Relaxed point defects in Co17Al7Ti8 (Fm-3m)

Each is one defect in a periodic cell, named by the atoms that it adds and removes. Nearby atoms may have rearranged, and its site needn't be the most stable one. Unless it was free, the lattice is the bulk crystal's, which may come from another functional.

One interstitial H atom (Al7Co17HTi8, net moment 13 μB), relaxed in r2SCAN with the lattice free:
33
Lattice="-5.8438 -0.0049 5.8058 0 5.8009 5.8009 0 5.8108 -5.8108" pbc="T T T"
Co -1.45 4.339 -1.462
Co -1.448 7.253 -1.459
Al -2.928 2.905 0.002
Ti -2.883 5.801 -0.007
Al -2.911 8.71 -0.003
Co -1.454 1.427 1.425
Co -1.439 4.349 1.445
Co -4.384 4.37 1.424
Co -4.384 7.233 1.42
Co -1.455 10.175 1.42
Co -1.45 7.256 1.455
Ti -2.904 2.902 2.892
Ti -5.841 5.802 2.899
Al -2.928 5.792 2.889
Al -5.841 8.7 2.895
Ti -2.934 8.708 2.887
Al -2.911 11.598 2.885
Co -4.289 1.449 4.345
Co -4.388 4.334 4.344
Co -4.39 7.248 4.347
Co -1.549 7.254 4.341
Co -1.454 4.369 4.367
Co -4.384 10.175 4.362
Ti -5.841 2.901 5.812
Al -5.841 5.798 5.797
Ti -2.955 5.796 5.799
Ti -5.841 8.696 5.793
Co -5.841 11.543 5.853
Co -4.399 4.344 7.251
Co -4.388 7.251 7.261
Ti -5.841 5.783 8.694
Al -5.841 8.716 8.68
H -5.841 6.957 10.438
